Relaxed structures from a DFT study of interstitial H in Si2N2O (Cmc21)

They can include metastable forms, forms that only their symmetry keeps from distorting, and reference structures, such as a clean host or a free molecule. Many lattices were held, and may come from another functional. Learned potentials proposed many of the starting structures, and made any amorphous part.

A supercell with the defect (1 H, 32 N, 16 O and 32 Si atoms, charge +1), relaxed in r2SCAN:
81
Lattice="8.8847 5.501 0 4.4423 -8.2515 4.8559 4.4423 2.7505 -9.7118" pbc="T T T"
H 8.025 4.302 -9.287
Si 7.308 -0.833 -7.283
Si 6.01 1.91 -7.279
Si 11.767 1.909 -7.287
Si 10.487 4.669 -7.283
O 4.446 1.588 -7.02
O 8.904 4.319 -7.039
N 6.953 0.687 -6.534
N 10.82 0.675 -6.53
N 6.366 3.436 -6.53
N 11.405 3.425 -6.537
N 15.251 3.437 -6.533
N 10.826 6.186 -6.54
Si 6.007 -1.921 -4.856
Si 11.795 -1.832 -4.905
Si 7.304 0.826 -4.853
Si 10.438 0.83 -4.861
Si 16.21 0.85 -4.854
Si 11.761 3.567 -4.86
Si 10.455 6.326 -4.865
Si 5.994 3.58 -4.84
O 8.909 -4.261 -4.574
O 13.355 -1.573 -4.612
O 8.875 1.161 -4.594
O 13.324 3.908 -4.59
N 11.57 -3.514 -4.155
N 6.381 -3.432 -4.103
N 6.942 -0.685 -4.105
N 10.804 -0.709 -4.105
N 15.873 -0.676 -4.11
N 6.36 2.063 -4.104
N 11.387 2.052 -4.107
N 10.819 4.809 -4.119
Si 6.009 -3.579 -2.429
Si 7.305 -0.832 -2.431
Si 10.441 -0.825 -2.42
Si 16.206 -0.822 -2.425
Si 6.015 1.923 -2.423
Si 11.76 1.911 -2.433
Si 10.463 4.652 -2.449
Si 11.781 -3.589 -2.335
O 8.878 -1.173 -2.177
O 13.327 1.573 -2.179
O 8.895 4.341 -2.171
O 4.438 1.605 -2.129
N 6.948 -4.815 -1.678
N 6.37 -2.066 -1.678
N 11.384 -2.07 -1.681
N 1.945 0.674 -1.688
N 6.944 0.681 -1.677
N 10.82 0.679 -1.677
N 6.394 3.439 -1.68
N 11.395 3.427 -1.682
Si 7.305 -4.666 -0.005
Si 2.878 -1.937 -0.009
Si 6.007 -1.917 -0.005
Si 11.754 -1.914 0.009
Si 1.523 0.764 -0.044
Si 7.319 0.822 -0.005
Si 10.451 0.83 0
Si 6.055 3.59 -0.007
O 13.327 -1.587 0.236
O 8.873 -4.324 0.26
O 4.437 -1.558 0.254
O 8.883 1.173 0.252
N 6.95 -6.188 0.746
N 6.359 -3.435 0.745
N 11.393 -3.435 0.748
N 1.93 -0.692 0.748
N 6.366 2.062 0.743
N 6.95 -0.688 0.752
N 10.815 -0.683 0.752
N 11.394 2.063 0.751
Si 7.316 -6.328 2.411
Si 5.992 -3.575 2.415
Si 11.769 -3.574 2.425
Si 10.455 -0.83 2.431
O 4.434 -3.926 2.69
O 8.89 -1.19 2.686
N 6.941 -4.815 3.172
N 11.417 -2.056 3.181

A supercell with the defect (1 H, 32 N, 16 O and 32 Si atoms, charge +1), relaxed in HSE06:
81
Lattice="8.8847 5.501 0 4.4423 -8.2515 4.8559 4.4423 2.7505 -9.7118" pbc="T T T"
H 8.015 4.306 -9.281
Si 7.306 -0.83 -7.281
Si 6.012 1.912 -7.278
Si 11.764 1.912 -7.286
Si 10.489 4.672 -7.282
O 8.903 4.34 -7.053
O 4.446 1.607 -7.033
N 6.941 0.683 -6.529
N 10.833 0.671 -6.525
N 6.378 3.433 -6.525
N 11.391 3.422 -6.531
N 15.264 3.433 -6.527
N 10.838 6.182 -6.535
Si 6.009 -1.923 -4.855
Si 11.793 -1.834 -4.905
Si 7.302 0.823 -4.852
Si 10.441 0.828 -4.86
Si 16.206 0.848 -4.852
Si 11.759 3.564 -4.858
Si 10.458 6.324 -4.863
Si 5.998 3.578 -4.839
O 8.908 -4.279 -4.583
O 13.355 -1.593 -4.623
O 8.875 1.141 -4.605
O 13.324 3.888 -4.602
N 11.561 -3.512 -4.151
N 6.392 -3.428 -4.098
N 6.93 -0.681 -4.1
N 10.816 -0.705 -4.1
N 15.861 -0.673 -4.105
N 6.373 2.067 -4.098
N 11.375 2.056 -4.102
N 10.832 4.813 -4.113
Si 6.011 -3.577 -2.428
Si 7.303 -0.83 -2.43
Si 10.443 -0.821 -2.419
Si 16.203 -0.82 -2.424
Si 6.018 1.925 -2.422
Si 11.758 1.914 -2.432
Si 10.465 4.655 -2.448
Si 11.778 -3.586 -2.334
O 8.878 -1.155 -2.19
O 13.326 1.592 -2.19
O 8.895 4.361 -2.181
O 4.438 1.622 -2.141
N 6.936 -4.819 -1.674
N 6.382 -2.07 -1.672
N 11.372 -2.073 -1.676
N 1.957 0.671 -1.683
N 6.933 0.678 -1.671
N 10.832 0.676 -1.672
N 6.405 3.435 -1.675
N 11.383 3.424 -1.677
Si 7.304 -4.669 -0.004
Si 2.876 -1.939 -0.007
Si 6.01 -1.92 -0.003
Si 11.752 -1.916 0.01
Si 1.526 0.762 -0.043
Si 7.317 0.819 -0.003
Si 10.454 0.828 0.002
Si 6.057 3.587 -0.006
O 8.874 -4.344 0.249
O 4.438 -1.579 0.244
O 13.327 -1.607 0.225
O 8.883 1.152 0.243
N 6.379 2.065 0.748
N 6.938 -6.184 0.751
N 6.373 -3.432 0.75
N 11.382 -3.431 0.753
N 1.943 -0.688 0.753
N 6.937 -0.684 0.757
N 10.829 -0.679 0.757
N 11.381 2.067 0.756
Si 7.314 -6.326 2.412
Si 5.995 -3.573 2.416
Si 11.766 -3.571 2.426
Si 10.458 -0.827 2.432
O 4.434 -3.906 2.677
O 8.89 -1.17 2.673
N 6.929 -4.819 3.177
N 11.405 -2.06 3.186

A supercell with the defect (1 H, 32 N, 16 O and 32 Si atoms, charge +1), relaxed in PBEsol:
81
Lattice="8.8847 5.501 0 4.4423 -8.2515 4.8559 4.4423 2.7505 -9.7118" pbc="T T T"
H 8.055 4.297 -9.304
Si 7.313 -0.838 -7.285
Si 6.004 1.904 -7.282
Si 11.772 1.902 -7.289
Si 10.481 4.663 -7.287
O 4.444 1.547 -6.999
O 8.903 4.278 -7.024
N 10.804 6.189 -6.551
N 6.973 0.691 -6.542
N 10.801 0.678 -6.539
N 6.343 3.44 -6.54
N 11.424 3.428 -6.546
N 15.231 3.441 -6.542
Si 6.001 -1.915 -4.859
Si 11.797 -1.828 -4.907
Si 7.308 0.832 -4.855
Si 10.432 0.834 -4.863
Si 16.219 0.857 -4.857
Si 11.766 3.571 -4.862
Si 10.45 6.332 -4.868
Si 5.988 3.587 -4.843
O 8.912 -4.224 -4.553
O 13.355 -1.537 -4.589
O 8.874 1.199 -4.571
O 13.323 3.943 -4.566
N 11.587 -3.516 -4.164
N 6.365 -3.435 -4.112
N 6.96 -0.688 -4.114
N 10.783 -0.713 -4.113
N 15.893 -0.679 -4.119
N 11.405 2.047 -4.116
N 6.339 2.06 -4.113
N 10.8 4.805 -4.129
Si 10.459 4.646 -2.452
Si 6.004 -3.585 -2.433
Si 7.31 -0.838 -2.434
Si 10.434 -0.83 -2.422
Si 16.21 -0.829 -2.428
Si 6.011 1.918 -2.425
Si 11.766 1.905 -2.436
Si 11.783 -3.596 -2.34
O 8.877 -1.212 -2.155
O 13.327 1.532 -2.159
O 4.438 1.571 -2.102
O 8.896 4.304 -2.149
N 6.968 -4.811 -1.688
N 6.35 -2.063 -1.687
N 11.403 -2.065 -1.691
N 1.93 0.677 -1.698
N 6.963 0.685 -1.686
N 10.8 0.683 -1.685
N 6.376 3.444 -1.689
N 11.415 3.43 -1.691
Si 7.309 -4.66 -0.008
Si 2.884 -1.93 -0.011
Si 6.002 -1.911 -0.007
Si 11.758 -1.907 0.006
Si 1.521 0.772 -0.046
Si 7.324 0.828 -0.007
Si 10.445 0.837 -0.002
Si 6.049 3.597 -0.01
O 8.871 -4.284 0.284
O 4.437 -1.518 0.276
O 13.327 -1.548 0.26
O 8.882 1.213 0.276
N 6.97 -6.191 0.735
N 6.338 -3.439 0.735
N 11.412 -3.438 0.738
N 1.913 -0.695 0.74
N 6.969 -0.691 0.743
N 10.795 -0.686 0.743
N 6.343 2.058 0.732
N 11.413 2.061 0.742
Si 7.321 -6.333 2.407
Si 5.986 -3.581 2.412
Si 11.775 -3.578 2.422
Si 10.45 -0.836 2.428
O 4.433 -3.964 2.712
O 8.891 -1.229 2.707
N 6.957 -4.813 3.162
N 11.438 -2.051 3.172

A supercell with the defect (1 H, 32 N, 16 O and 32 Si atoms, charge +1), relaxed in RPBE:
81
Lattice="8.8847 5.501 0 4.4423 -8.2515 4.8559 4.4423 2.7505 -9.7118" pbc="T T T"
H 8.058 4.292 -9.311
Si 7.32 -0.848 -7.286
Si 5.998 1.894 -7.282
Si 11.778 1.893 -7.29
Si 10.475 4.655 -7.286
O 4.444 1.495 -6.981
O 8.904 4.228 -7.001
N 6.999 0.695 -6.551
N 11.451 3.434 -6.555
N 15.205 3.445 -6.551
N 10.778 6.194 -6.559
N 10.776 0.683 -6.547
N 6.317 3.444 -6.548
Si 5.996 -1.905 -4.86
Si 11.804 -1.816 -4.907
Si 7.315 0.842 -4.857
Si 10.427 0.844 -4.864
Si 16.224 0.866 -4.858
Si 11.773 3.581 -4.863
Si 10.443 6.341 -4.868
Si 5.981 3.596 -4.844
O 13.356 -1.483 -4.572
O 8.875 1.249 -4.555
O 8.913 -4.178 -4.541
O 13.324 3.995 -4.549
N 11.603 -3.518 -4.169
N 6.987 -0.692 -4.123
N 10.759 -0.718 -4.122
N 15.919 -0.682 -4.127
N 11.431 2.043 -4.125
N 6.315 2.056 -4.121
N 15.225 2.062 -4.122
N 10.775 4.801 -4.137
Si 10.452 4.636 -2.453
Si 5.998 -3.594 -2.434
Si 7.316 -0.847 -2.434
Si 10.428 -0.84 -2.423
Si 16.217 -0.837 -2.428
Si 6.005 1.909 -2.427
Si 11.772 1.896 -2.437
Si 11.79 -3.606 -2.337
O 8.877 -1.264 -2.139
O 4.438 1.52 -2.091
O 13.328 1.481 -2.144
O 8.895 4.251 -2.135
N 6.995 -4.805 -1.697
N 6.324 -2.058 -1.696
N 11.429 -2.061 -1.7
N 1.903 0.681 -1.707
N 6.989 0.689 -1.694
N 10.774 0.687 -1.694
N 6.35 3.448 -1.697
N 11.441 3.434 -1.7
Si 7.316 -4.649 -0.008
Si 2.889 -1.921 -0.013
Si 5.994 -1.901 -0.008
Si 11.764 -1.898 0.005
Si 1.512 0.78 -0.047
Si 7.33 0.838 -0.008
Si 10.439 0.847 -0.003
Si 6.044 3.607 -0.01
O 8.872 -4.234 0.301
O 4.436 -1.468 0.291
O 13.327 -1.497 0.277
O 8.882 1.264 0.291
N 6.994 -6.194 0.726
N 6.312 -3.442 0.727
N 11.436 -3.442 0.729
N 1.886 -0.701 0.731
N 6.994 -0.695 0.735
N 10.769 -0.69 0.734
N 6.318 2.054 0.725
N 11.439 2.055 0.734
Si 7.327 -6.342 2.405
Si 5.979 -3.591 2.412
Si 11.781 -3.587 2.421
Si 10.444 -0.845 2.427
O 4.433 -4.015 2.728
O 8.891 -1.279 2.723
N 6.983 -4.808 3.154
N 11.463 -2.047 3.163
